Relaxed crystal structures

NaBi3 (Pm-3m), relaxed in r2SCAN+rVV10:
{"group": "Pm-3m", "cell": {"a": 4.903}, "sites": [["Na", "1a", 0, 0, 0], ["Bi", "3c", 0, 0.5, 0.5]]}

TlBi3 (Pm-3m), relaxed in r2SCAN+rVV10:
{"group": "Pm-3m", "cell": {"a": 4.975}, "sites": [["Tl", "1a", 0, 0, 0], ["Bi", "3c", 0, 0.5, 0.5]]}

SnBi3 (Im-3m), relaxed in r2SCAN+rVV10:
{"group": "Im-3m", "cell": {"a": 6.378}, "sites": [["Sn", "2a", 0, 0, 0], ["Bi", "6b", 0, 0.5, 0.5]]}

InBi3 (Im-3m), relaxed in r2SCAN+rVV10:
{"group": "Im-3m", "cell": {"a": 6.352}, "sites": [["In", "2a", 0, 0, 0], ["Bi", "6b", 0, 0.5, 0.5]]}

InBi3 (R-3m), relaxed in r2SCAN+rVV10:
{"group": "R-3m", "cell": {"a": 4.496, "c": 21.863}, "sites": [["In", "3a", 0, 0, 0], ["Bi", "3b", 0, 0, 0.5], ["Bi", "6c", 0, 0, 0.2545]]}

TlBi3 (R-3m), relaxed in r2SCAN+rVV10:
{"group": "R-3m", "cell": {"a": 4.522, "c": 22.233}, "sites": [["Tl", "3a", 0, 0, 0], ["Bi", "3b", 0, 0, 0.5], ["Bi", "6c", 0, 0, 0.2513]]}

GaBi3 (R-3m), relaxed in r2SCAN+rVV10:
{"group": "R-3m", "cell": {"a": 4.369, "c": 21.441}, "sites": [["Ga", "3a", 0, 0, 0], ["Bi", "3b", 0, 0, 0.5], ["Bi", "6c", 0, 0, 0.2602]]}

KBi3 (Pm-3m), relaxed in r2SCAN+rVV10:
{"group": "Pm-3m", "cell": {"a": 5.004}, "sites": [["K", "1a", 0, 0, 0], ["Bi", "3c", 0, 0.5, 0.5]]}
